Relaxed surfaces of Y2ThNi9 (R-3m)

Miller indices refer to the conventional cell with roughly a = 5.0 Å, c = 24.6 Å. A slab's termination, or an adsorbate's site, needn't be the most stable one. Unless it was free, the lattice is the bulk crystal's, which may come from another functional.

A (0001) slab (36 Ni, 4 Th and 8 Y atoms, net moment 7.6 μB), relaxed in r2SCAN:
48
Lattice="4.9505 0 0 0 8.5745 0 0 0 31.821" pbc="T T F"
Ni 0 8.551 8.042
Y 2.475 1.4 8.346
Y 0 5.725 8.418
Ni 0 1.449 9.87
Ni 1.239 3.583 9.891
Ni 3.712 3.583 9.891
Ni 2.475 5.701 9.917
Ni 1.246 7.837 9.902
Ni 3.704 7.837 9.902
Th 2.475 1.425 11.814
Th 0 5.717 11.841
Ni 0 0.016 11.872
Ni 0 2.854 11.862
Ni 2.475 4.27 11.87
Ni 2.475 7.145 11.878
Ni 0 1.428 13.86
Ni 1.238 3.575 13.861
Ni 3.713 3.575 13.861
Ni 2.475 5.711 13.862
Ni 1.233 7.861 13.861
Ni 3.717 7.861 13.861
Y 2.475 1.428 15.243
Y 0 5.718 15.254
Ni 0 2.856 15.912
Ni 2.475 7.148 15.91
Y 0 0.001 16.578
Y 2.475 4.286 16.568
Ni 2.475 0.001 17.961
Ni 1.242 2.142 17.96
Ni 3.708 2.142 17.96
Ni 0 4.293 17.959
Ni 1.238 6.429 17.96
Ni 3.713 6.429 17.96
Ni 2.475 1.413 19.949
Ni 0 2.859 19.943
Th 0 0.005 20.007
Th 2.475 4.286 19.98
Ni 0 5.733 19.951
Ni 2.475 7.15 19.959
Ni 1.229 2.167 21.919
Ni 3.722 2.167 21.919
Ni 0 4.302 21.904
Ni 1.237 6.42 21.93
Ni 3.714 6.42 21.93
Ni 2.475 8.554 21.951
Y 2.475 4.279 23.403
Y 0 0.029 23.475
Ni 2.475 1.452 23.78

A (0001) slab with O added as an adsorbate (72 Ni, 1 O, 8 Th and 16 Y atoms, net moment 15.9 μB), relaxed in r2SCAN with the first 50 atoms held:
97
Lattice="4.9505 8.5745 0 -4.9505 8.5745 0 0 0 31.821" pbc="T T F"
Ni 0 8.551 6.792
Ni 0 17.126 6.792
Y -2.475 9.975 7.096
Y 2.475 9.975 7.096
Y 0 5.725 7.168
Y 0 14.299 7.168
Ni 0 1.449 8.62
Ni -1.239 3.583 8.641
Ni 1.239 3.583 8.641
Ni 0 10.024 8.62
Ni -1.239 12.158 8.641
Ni 1.239 12.158 8.641
Ni -2.475 5.701 8.667
Ni 2.475 5.701 8.667
Ni -3.704 7.837 8.652
Ni -1.246 7.837 8.652
Ni 1.246 7.837 8.652
Ni 3.704 7.837 8.652
Ni 0 0.016 10.622
Ni 0 2.854 10.612
Th 0 5.717 10.591
Ni -2.475 7.145 10.628
Ni 2.475 7.145 10.628
Ni 0 8.59 10.622
Th -2.475 9.999 10.564
Th 2.475 9.999 10.564
Ni 0 11.428 10.612
Ni -2.475 12.845 10.62
Ni 2.475 12.845 10.62
Th 0 14.292 10.591
Ni 0 1.428 12.61
Ni -1.238 3.575 12.611
Ni 1.238 3.575 12.611
Ni -2.475 5.711 12.612
Ni 2.475 5.711 12.612
Ni -3.717 7.861 12.611
Ni -1.233 7.861 12.611
Ni 1.233 7.861 12.611
Ni 3.717 7.861 12.611
Ni 0 10.003 12.61
Ni -1.238 12.15 12.611
Ni 1.238 12.15 12.611
Y 0 5.718 14.004
Y -2.475 10.003 13.993
Y 2.475 10.003 13.993
Y 0 14.292 14.004
Ni 0 2.856 14.662
Ni -2.475 7.148 14.66
Ni 2.475 7.148 14.66
Ni 0 11.43 14.662
Y -2.468 4.281 15.341
Y 2.469 4.281 15.341
Y 0 8.574 15.325
Y 0 0.01 15.358
Ni -1.237 2.145 16.732
Ni 0.001 4.291 16.723
Ni -3.698 6.435 16.686
Ni -1.231 6.426 16.7
Ni 1.233 6.427 16.699
Ni 3.7 6.434 16.687
Ni -2.477 8.583 16.703
Ni 2.479 8.582 16.703
Ni -3.711 10.719 16.731
Ni -1.252 10.712 16.702
Ni 1.253 10.711 16.701
Ni 0.001 12.85 16.704
Ni 0.004 14.335 18.58
Ni 0.002 2.876 18.732
Ni 0.003 5.735 18.723
Ni -2.405 7.188 18.674
Ni 2.406 7.188 18.675
Ni -2.478 9.981 18.728
Ni 2.48 9.979 18.728
Ni 0.003 11.309 18.661
Th -2.454 4.269 18.813
Th 2.459 4.269 18.812
Th 0.001 8.567 18.768
Th 0.001 0.038 18.867
Ni 0.002 12.855 20.447
Ni -3.694 6.397 20.513
Ni -1.251 14.973 20.512
Ni -1.234 2.206 20.737
Ni 1.24 2.209 20.737
Ni 0.002 4.322 20.705
Ni -1.248 6.424 20.713
Ni 1.255 6.422 20.716
Ni -1.226 10.743 20.722
Ni 1.232 10.743 20.722
Ni -2.496 8.537 20.758
Ni 2.501 8.536 20.759
Y 0.002 8.658 22.246
Y -1.758 13.088 22.408
Y 1.766 13.086 22.409
Ni -2.549 9.993 22.545
Ni 2.554 9.99 22.546
Y 0.006 16.192 22.505
O 0.007 14.108 23.32

A (0001) slab with O added as an adsorbate (72 Ni, 1 O, 8 Th and 16 Y atoms, net moment 15.4 μB), relaxed in r2SCAN with the first 50 atoms held:
97
Lattice="4.9505 8.5745 0 -4.9505 8.5745 0 0 0 31.821" pbc="T T F"
Ni 0 8.551 6.792
Ni 0 17.126 6.792
Y -2.475 9.975 7.096
Y 2.475 9.975 7.096
Y 0 5.725 7.168
Y 0 14.299 7.168
Ni 0 1.449 8.62
Ni -1.239 3.583 8.641
Ni 1.239 3.583 8.641
Ni 0 10.024 8.62
Ni -1.239 12.158 8.641
Ni 1.239 12.158 8.641
Ni -2.475 5.701 8.667
Ni 2.475 5.701 8.667
Ni -3.704 7.837 8.652
Ni -1.246 7.837 8.652
Ni 1.246 7.837 8.652
Ni 3.704 7.837 8.652
Ni 0 0.016 10.622
Ni 0 2.854 10.612
Th 0 5.717 10.591
Ni -2.475 7.145 10.628
Ni 2.475 7.145 10.628
Ni 0 8.59 10.622
Th -2.475 9.999 10.564
Th 2.475 9.999 10.564
Ni 0 11.428 10.612
Ni -2.475 12.845 10.62
Ni 2.475 12.845 10.62
Th 0 14.292 10.591
Ni 0 1.428 12.61
Ni -1.238 3.575 12.611
Ni 1.238 3.575 12.611
Ni -2.475 5.711 12.612
Ni 2.475 5.711 12.612
Ni -3.717 7.861 12.611
Ni -1.233 7.861 12.611
Ni 1.233 7.861 12.611
Ni 3.717 7.861 12.611
Ni 0 10.003 12.61
Ni -1.238 12.15 12.611
Ni 1.238 12.15 12.611
Y 0 5.718 14.004
Y -2.475 10.003 13.993
Y 2.475 10.003 13.993
Y 0 14.292 14.004
Ni 0 2.856 14.662
Ni -2.475 7.148 14.66
Ni 2.475 7.148 14.66
Ni 0 11.43 14.662
Y 0 8.576 15.316
Y -2.473 12.863 15.336
Y 2.473 12.863 15.336
Y 0 17.142 15.396
Ni 0 4.294 16.718
Ni -3.711 6.428 16.73
Ni -1.244 6.435 16.689
Ni 1.244 6.435 16.689
Ni 3.711 6.428 16.73
Ni -2.472 8.572 16.704
Ni 2.472 8.572 16.704
Ni -3.695 10.711 16.696
Ni -1.241 10.719 16.698
Ni 1.241 10.719 16.698
Ni 3.695 10.711 16.696
Ni 0 12.874 16.703
Ni 0 2.755 18.622
Ni 0 5.838 18.647
Ni -2.477 7.161 18.707
Ni 2.477 7.161 18.707
Ni -2.454 9.96 18.678
Ni 2.454 9.96 18.678
Ni 0 11.471 18.673
Ni 0 14.296 18.716
Th -2.47 4.295 18.809
Th 2.47 4.295 18.809
Th 0 8.613 18.755
Th 0 17.126 19.001
Ni 0 4.299 20.445
Ni -1.263 2.195 20.604
Ni 1.263 2.195 20.604
Ni -1.218 10.769 20.649
Ni 1.218 10.769 20.649
Ni -3.665 6.35 20.675
Ni 3.665 6.35 20.675
Ni -1.22 6.435 20.683
Ni 1.22 6.435 20.683
Ni -2.454 8.555 20.724
Ni 2.454 8.555 20.724
Ni 0 12.872 20.669
Y 0 8.527 22.24
Y -1.826 4.245 22.425
Y 1.826 4.245 22.425
Ni -2.356 10.064 22.497
Ni 2.356 10.064 22.497
Y 0 1.445 22.918
O 0 3.575 23.434

A (0001) slab with O2H added as an adsorbate (1 H, 72 Ni, 2 O, 8 Th and 16 Y atoms, net moment 15.5 μB), relaxed in r2SCAN with the first 50 atoms held:
99
Lattice="4.9505 8.5745 0 -4.9505 8.5745 0 0 0 31.821" pbc="T T F"
Ni 0 8.551 6.792
Ni 0 17.126 6.792
Y -2.475 9.975 7.096
Y 2.475 9.975 7.096
Y 0 5.725 7.168
Y 0 14.299 7.168
Ni 0 1.449 8.62
Ni -1.239 3.583 8.641
Ni 1.239 3.583 8.641
Ni 0 10.024 8.62
Ni -1.239 12.158 8.641
Ni 1.239 12.158 8.641
Ni -2.475 5.701 8.667
Ni 2.475 5.701 8.667
Ni -3.704 7.837 8.652
Ni -1.246 7.837 8.652
Ni 1.246 7.837 8.652
Ni 3.704 7.837 8.652
Ni 0 0.016 10.622
Ni 0 2.854 10.612
Th 0 5.717 10.591
Ni -2.475 7.145 10.628
Ni 2.475 7.145 10.628
Ni 0 8.59 10.622
Th -2.475 9.999 10.564
Th 2.475 9.999 10.564
Ni 0 11.428 10.612
Ni -2.475 12.845 10.62
Ni 2.475 12.845 10.62
Th 0 14.292 10.591
Ni 0 1.428 12.61
Ni -1.238 3.575 12.611
Ni 1.238 3.575 12.611
Ni -2.475 5.711 12.612
Ni 2.475 5.711 12.612
Ni -3.717 7.861 12.611
Ni -1.233 7.861 12.611
Ni 1.233 7.861 12.611
Ni 3.717 7.861 12.611
Ni 0 10.003 12.61
Ni -1.238 12.15 12.611
Ni 1.238 12.15 12.611
Y 0 5.718 14.004
Y -2.475 10.003 13.993
Y 2.475 10.003 13.993
Y 0 14.292 14.004
Ni 0 2.856 14.662
Ni -2.475 7.148 14.66
Ni 2.475 7.148 14.66
Ni 0 11.43 14.662
Y -0.001 0.005 15.34
Y -2.473 4.282 15.339
Y 2.472 4.284 15.316
Y 0.005 8.578 15.323
Ni -1.239 2.145 16.723
Ni 0.002 4.291 16.713
Ni -1.227 6.425 16.691
Ni 1.24 6.432 16.707
Ni 3.704 6.433 16.689
Ni -2.472 8.583 16.689
Ni 2.479 8.583 16.722
Ni -3.711 10.718 16.719
Ni -1.24 10.716 16.711
Ni 1.248 10.717 16.72
Ni -0.003 12.857 16.698
Ni 1.237 15.003 16.715
Ni -0.074 14.276 18.643
Ni -0.015 2.864 18.717
Th 2.455 4.259 18.732
Ni 0.011 5.731 18.698
Ni -2.404 7.187 18.653
Ni 2.477 7.157 18.711
Ni -2.473 9.977 18.698
Ni 2.491 10.011 18.74
Ni 0.02 11.413 18.698
Th -0.001 0.015 18.797
Th -2.474 4.295 18.8
Th 0.034 8.592 18.752
Ni 1.231 14.989 20.485
Ni -0.05 12.869 20.62
Ni -1.212 2.202 20.74
Ni 1.232 2.158 20.701
Ni 0.005 4.315 20.679
Ni -1.232 6.432 20.654
Ni 1.242 6.428 20.687
Ni -2.467 8.531 20.676
Ni -1.23 10.722 20.688
Ni 1.244 10.781 20.734
Ni -1.253 14.964 20.66
Ni 2.521 8.56 20.752
Y 0.026 8.629 22.228
Y -2.46 12.812 22.16
Y 2.148 13.301 22.377
Y 0.149 16.739 22.363
Ni -2.483 9.87 22.539
Ni 2.534 10.061 22.542
O 0.893 14.818 23.449
H -2.366 7.237 23.783
O -2.693 6.375 24.152

A (0001) slab (72 Ni, 8 Th and 16 Y atoms, net moment 15.4 μB), relaxed in r2SCAN with the first 50 atoms held:
96
Lattice="4.9505 8.5745 0 -4.9505 8.5745 0 0 0 31.821" pbc="T T F"
Ni 0 8.551 6.792
Ni 0 17.126 6.792
Y -2.475 9.975 7.096
Y 2.475 9.975 7.096
Y 0 5.725 7.168
Y 0 14.299 7.168
Ni 0 1.449 8.62
Ni -1.239 3.583 8.641
Ni 1.239 3.583 8.641
Ni 0 10.024 8.62
Ni -1.239 12.158 8.641
Ni 1.239 12.158 8.641
Ni -2.475 5.701 8.667
Ni 2.475 5.701 8.667
Ni -3.704 7.837 8.652
Ni -1.246 7.837 8.652
Ni 1.246 7.837 8.652
Ni 3.704 7.837 8.652
Ni 0 0.016 10.622
Ni 0 2.854 10.612
Th 0 5.717 10.591
Ni -2.475 7.145 10.628
Ni 2.475 7.145 10.628
Ni 0 8.59 10.622
Th -2.475 9.999 10.564
Th 2.475 9.999 10.564
Ni 0 11.428 10.612
Ni -2.475 12.845 10.62
Ni 2.475 12.845 10.62
Th 0 14.292 10.591
Ni 0 1.428 12.61
Ni -1.238 3.575 12.611
Ni 1.238 3.575 12.611
Ni -2.475 5.711 12.612
Ni 2.475 5.711 12.612
Ni -3.717 7.861 12.611
Ni -1.233 7.861 12.611
Ni 1.233 7.861 12.611
Ni 3.717 7.861 12.611
Ni 0 10.003 12.61
Ni -1.238 12.15 12.611
Ni 1.238 12.15 12.611
Y 0 5.718 14.004
Y -2.475 10.003 13.993
Y 2.475 10.003 13.993
Y 0 14.292 14.004
Ni 0 2.856 14.662
Ni -2.475 7.148 14.66
Ni 2.475 7.148 14.66
Ni 0 11.43 14.662
Y 0 0 15.329
Y -2.475 4.285 15.318
Y 0 8.575 15.328
Y -2.475 12.86 15.318
Ni 0 4.292 16.709
Ni -1.238 6.428 16.709
Ni 1.238 6.429 16.71
Ni -2.475 8.575 16.71
Ni 2.476 8.575 16.71
Ni -3.708 10.717 16.71
Ni -1.242 10.717 16.71
Ni 1.243 10.717 16.711
Ni 3.709 10.717 16.709
Ni 0 12.867 16.709
Ni -1.238 15.003 16.71
Ni 1.238 15.003 16.71
Ni -0.001 2.857 18.693
Ni -0.001 5.732 18.7
Ni -2.474 7.148 18.709
Ni 2.477 7.149 18.708
Ni -2.475 9.986 18.699
Ni 2.478 9.987 18.698
Ni 0 11.432 18.692
Th -2.474 12.86 18.73
Th 2.475 12.86 18.73
Ni 0 14.307 18.7
Th 0.002 0.003 18.759
Th 0 8.578 18.758
Ni -1.228 2.164 20.669
Ni 1.23 2.164 20.669
Ni 0.001 4.301 20.651
Ni -1.236 6.418 20.678
Ni 1.238 6.418 20.677
Ni -2.474 8.551 20.702
Ni 2.475 8.551 20.701
Ni -1.229 10.741 20.668
Ni 1.229 10.741 20.667
Ni 0.001 12.876 20.652
Ni -1.236 14.992 20.678
Ni 1.238 14.992 20.677
Y 0.001 0.025 22.227
Y 0.002 8.609 22.225
Y -2.472 12.85 22.153
Y 2.473 12.85 22.153
Ni -2.479 10.026 22.53
Ni 2.481 10.027 22.531

A (0001) slab with H2O added as an adsorbate (2 H, 72 Ni, 1 O, 8 Th and 16 Y atoms, net moment 15.1 μB), relaxed in r2SCAN with the first 50 atoms held:
99
Lattice="4.9505 8.5745 0 -4.9505 8.5745 0 0 0 31.821" pbc="T T F"
Ni 0 8.551 6.792
Ni 0 17.126 6.792
Y -2.475 9.975 7.096
Y 2.475 9.975 7.096
Y 0 5.725 7.168
Y 0 14.299 7.168
Ni 0 1.449 8.62
Ni -1.239 3.583 8.641
Ni 1.239 3.583 8.641
Ni 0 10.024 8.62
Ni -1.239 12.158 8.641
Ni 1.239 12.158 8.641
Ni -2.475 5.701 8.667
Ni 2.475 5.701 8.667
Ni -3.704 7.837 8.652
Ni -1.246 7.837 8.652
Ni 1.246 7.837 8.652
Ni 3.704 7.837 8.652
Ni 0 0.016 10.622
Ni 0 2.854 10.612
Th 0 5.717 10.591
Ni -2.475 7.145 10.628
Ni 2.475 7.145 10.628
Ni 0 8.59 10.622
Th -2.475 9.999 10.564
Th 2.475 9.999 10.564
Ni 0 11.428 10.612
Ni -2.475 12.845 10.62
Ni 2.475 12.845 10.62
Th 0 14.292 10.591
Ni 0 1.428 12.61
Ni -1.238 3.575 12.611
Ni 1.238 3.575 12.611
Ni -2.475 5.711 12.612
Ni 2.475 5.711 12.612
Ni -3.717 7.861 12.611
Ni -1.233 7.861 12.611
Ni 1.233 7.861 12.611
Ni 3.717 7.861 12.611
Ni 0 10.003 12.61
Ni -1.238 12.15 12.611
Ni 1.238 12.15 12.611
Y 0 5.718 14.004
Y -2.475 10.003 13.993
Y 2.475 10.003 13.993
Y 0 14.292 14.004
Ni 0 2.856 14.662
Ni -2.475 7.148 14.66
Ni 2.475 7.148 14.66
Ni 0 11.43 14.662
Y -0.001 0.001 15.329
Y -2.474 4.286 15.322
Y 2.474 4.286 15.316
Y 0 8.574 15.329
Ni 0 4.293 16.713
Ni -3.711 6.429 16.706
Ni -1.236 6.428 16.716
Ni 1.238 6.428 16.709
Ni 3.711 6.429 16.709
Ni -2.476 8.574 16.711
Ni 2.475 8.574 16.714
Ni -3.71 10.717 16.709
Ni -1.245 10.715 16.708
Ni 1.244 10.715 16.705
Ni 3.709 10.718 16.711
Ni 0.001 12.867 16.709
Ni -0.002 2.861 18.697
Th -2.468 4.289 18.745
Ni 0.015 5.737 18.712
Ni -2.477 7.147 18.712
Ni 2.458 7.138 18.714
Ni -2.487 9.982 18.698
Ni 2.477 9.99 18.698
Ni 0.008 11.418 18.678
Th -2.472 12.855 18.726
Ni 0.006 14.321 18.689
Th -0.005 8.575 18.76
Th 4.944 8.581 18.759
Ni -0.011 12.872 20.614
Ni -1.235 2.179 20.676
Ni 1.229 2.172 20.675
Ni 0.022 4.304 20.659
Ni -1.237 6.414 20.685
Ni 1.242 6.416 20.718
Ni -2.473 8.549 20.706
Ni 2.475 8.555 20.699
Ni -1.226 10.727 20.655
Ni 1.221 10.73 20.661
Ni -1.225 15.005 20.67
Ni 1.237 14.99 20.678
Y -2.315 12.842 22.147
Y 0.009 0.015 22.234
Y -0.013 8.648 22.233
Y 2.361 12.839 22.205
Ni 2.491 9.999 22.526
Ni -2.516 10.051 22.532
H -0.288 5.057 23.134
O -0.842 4.619 23.835
H -0.443 3.735 23.932

A (0001) slab with NH3 added as an adsorbate (3 H, 1 N, 72 Ni, 8 Th and 16 Y atoms, net moment 15 μB), relaxed in r2SCAN with the first 50 atoms held:
100
Lattice="4.9505 8.5745 0 -4.9505 8.5745 0 0 0 31.821" pbc="T T F"
Ni 0 8.551 6.792
Ni 0 17.126 6.792
Y -2.475 9.975 7.096
Y 2.475 9.975 7.096
Y 0 5.725 7.168
Y 0 14.299 7.168
Ni 0 1.449 8.62
Ni -1.239 3.583 8.641
Ni 1.239 3.583 8.641
Ni 0 10.024 8.62
Ni -1.239 12.158 8.641
Ni 1.239 12.158 8.641
Ni -2.475 5.701 8.667
Ni 2.475 5.701 8.667
Ni -3.704 7.837 8.652
Ni -1.246 7.837 8.652
Ni 1.246 7.837 8.652
Ni 3.704 7.837 8.652
Ni 0 0.016 10.622
Ni 0 2.854 10.612
Th 0 5.717 10.591
Ni -2.475 7.145 10.628
Ni 2.475 7.145 10.628
Ni 0 8.59 10.622
Th -2.475 9.999 10.564
Th 2.475 9.999 10.564
Ni 0 11.428 10.612
Ni -2.475 12.845 10.62
Ni 2.475 12.845 10.62
Th 0 14.292 10.591
Ni 0 1.428 12.61
Ni -1.238 3.575 12.611
Ni 1.238 3.575 12.611
Ni -2.475 5.711 12.612
Ni 2.475 5.711 12.612
Ni -3.717 7.861 12.611
Ni -1.233 7.861 12.611
Ni 1.233 7.861 12.611
Ni 3.717 7.861 12.611
Ni 0 10.003 12.61
Ni -1.238 12.15 12.611
Ni 1.238 12.15 12.611
Y 0 5.718 14.004
Y -2.475 10.003 13.993
Y 2.475 10.003 13.993
Y 0 14.292 14.004
Ni 0 2.856 14.662
Ni -2.475 7.148 14.66
Ni 2.475 7.148 14.66
Ni 0 11.43 14.662
Y 0 0.001 15.328
Y -2.475 4.286 15.318
Y 2.475 4.286 15.318
Y 0.001 8.575 15.328
Ni 0 4.293 16.709
Ni -3.712 6.428 16.71
Ni -1.238 6.428 16.71
Ni 1.239 6.429 16.709
Ni 3.713 6.429 16.709
Ni -2.475 8.576 16.708
Ni 2.476 8.575 16.712
Ni -3.708 10.717 16.711
Ni -1.242 10.717 16.711
Ni 1.243 10.718 16.71
Ni 3.709 10.718 16.71
Ni 0.001 12.868 16.709
Ni -0.003 2.863 18.692
Th -2.475 4.291 18.735
Ni 0.006 5.736 18.701
Ni 2.476 7.142 18.711
Ni -2.474 7.151 18.706
Ni -2.474 9.982 18.699
Ni 2.476 9.991 18.698
Ni 0.005 11.437 18.691
Th -2.475 12.856 18.73
Ni -0.005 14.31 18.701
Th 0 0.006 18.756
Th 0.002 8.581 18.756
Ni -1.226 2.168 20.664
Ni 1.232 2.173 20.668
Ni 0.004 4.304 20.652
Ni -1.233 6.425 20.671
Ni 1.237 6.422 20.684
Ni -2.474 8.551 20.703
Ni 2.476 8.559 20.697
Ni -1.23 10.748 20.667
Ni 1.228 10.742 20.664
Ni -0.002 12.879 20.652
Ni -1.235 14.996 20.683
Ni 1.235 15 20.671
Y 0 0.065 22.226
Y -2.474 4.306 22.192
Y 0.002 8.639 22.226
Y -2.473 12.828 22.154
Ni -2.474 9.994 22.538
Ni 2.477 10.017 22.525
H -2.463 6.368 24.254
N -2.461 5.369 24.462
H -1.639 5.182 25.028
H 1.678 13.757 25.045

A (0001) slab with NH3 added as an adsorbate (3 H, 1 N, 72 Ni, 8 Th and 16 Y atoms, net moment 15 μB), relaxed in r2SCAN with the first 50 atoms held:
100
Lattice="4.9505 8.5745 0 -4.9505 8.5745 0 0 0 31.821" pbc="T T F"
Ni 0 8.551 6.792
Ni 0 17.126 6.792
Y -2.475 9.975 7.096
Y 2.475 9.975 7.096
Y 0 5.725 7.168
Y 0 14.299 7.168
Ni 0 1.449 8.62
Ni -1.239 3.583 8.641
Ni 1.239 3.583 8.641
Ni 0 10.024 8.62
Ni -1.239 12.158 8.641
Ni 1.239 12.158 8.641
Ni -2.475 5.701 8.667
Ni 2.475 5.701 8.667
Ni -3.704 7.837 8.652
Ni -1.246 7.837 8.652
Ni 1.246 7.837 8.652
Ni 3.704 7.837 8.652
Ni 0 0.016 10.622
Ni 0 2.854 10.612
Th 0 5.717 10.591
Ni -2.475 7.145 10.628
Ni 2.475 7.145 10.628
Ni 0 8.59 10.622
Th -2.475 9.999 10.564
Th 2.475 9.999 10.564
Ni 0 11.428 10.612
Ni -2.475 12.845 10.62
Ni 2.475 12.845 10.62
Th 0 14.292 10.591
Ni 0 1.428 12.61
Ni -1.238 3.575 12.611
Ni 1.238 3.575 12.611
Ni -2.475 5.711 12.612
Ni 2.475 5.711 12.612
Ni -3.717 7.861 12.611
Ni -1.233 7.861 12.611
Ni 1.233 7.861 12.611
Ni 3.717 7.861 12.611
Ni 0 10.003 12.61
Ni -1.238 12.15 12.611
Ni 1.238 12.15 12.611
Y 0 5.718 14.004
Y -2.475 10.003 13.993
Y 2.475 10.003 13.993
Y 0 14.292 14.004
Ni 0 2.856 14.662
Ni -2.475 7.148 14.66
Ni 2.475 7.148 14.66
Ni 0 11.43 14.662
Y 0 0.001 15.328
Y 2.475 4.286 15.316
Y 0 8.575 15.328
Y 2.475 12.86 15.317
Ni 0.002 4.292 16.709
Ni -3.712 6.428 16.707
Ni -1.237 6.428 16.708
Ni 1.239 6.428 16.709
Ni -2.475 8.575 16.712
Ni 2.476 8.576 16.71
Ni -3.707 10.717 16.71
Ni -1.243 10.717 16.71
Ni 1.242 10.717 16.711
Ni 3.709 10.717 16.712
Ni -0.001 12.867 16.709
Ni -1.238 15.002 16.71
Ni 0.007 2.859 18.693
Ni -0.001 5.734 18.699
Ni -2.476 7.14 18.708
Ni 2.475 7.149 18.707
Ni -2.474 9.99 18.701
Ni 2.474 9.984 18.7
Ni -0.005 11.433 18.694
Th -2.474 12.862 18.732
Th 2.476 12.855 18.728
Ni 0.005 14.309 18.7
Th 0.001 0.005 18.756
Th -0.001 8.58 18.756
Ni -0.001 4.302 20.649
Ni -1.226 2.169 20.667
Ni 1.231 2.166 20.674
Ni -1.232 6.418 20.678
Ni 1.237 6.424 20.673
Ni -2.473 8.551 20.696
Ni 2.477 8.553 20.702
Ni -1.228 10.741 20.675
Ni 1.229 10.744 20.669
Ni 0.005 12.877 20.651
Ni -1.234 15 20.673
Ni 1.237 14.993 20.681
Y -0.015 0.046 22.229
Y -2.462 4.263 22.153
Y 0.018 8.607 22.233
Y -2.461 12.871 22.177
Ni -2.47 9.964 22.527
Ni 2.469 10.031 22.537
N -2.088 12.938 24.655
H -1.312 12.297 24.806
H -1.835 13.832 25.067
H 2.079 3.989 25.182
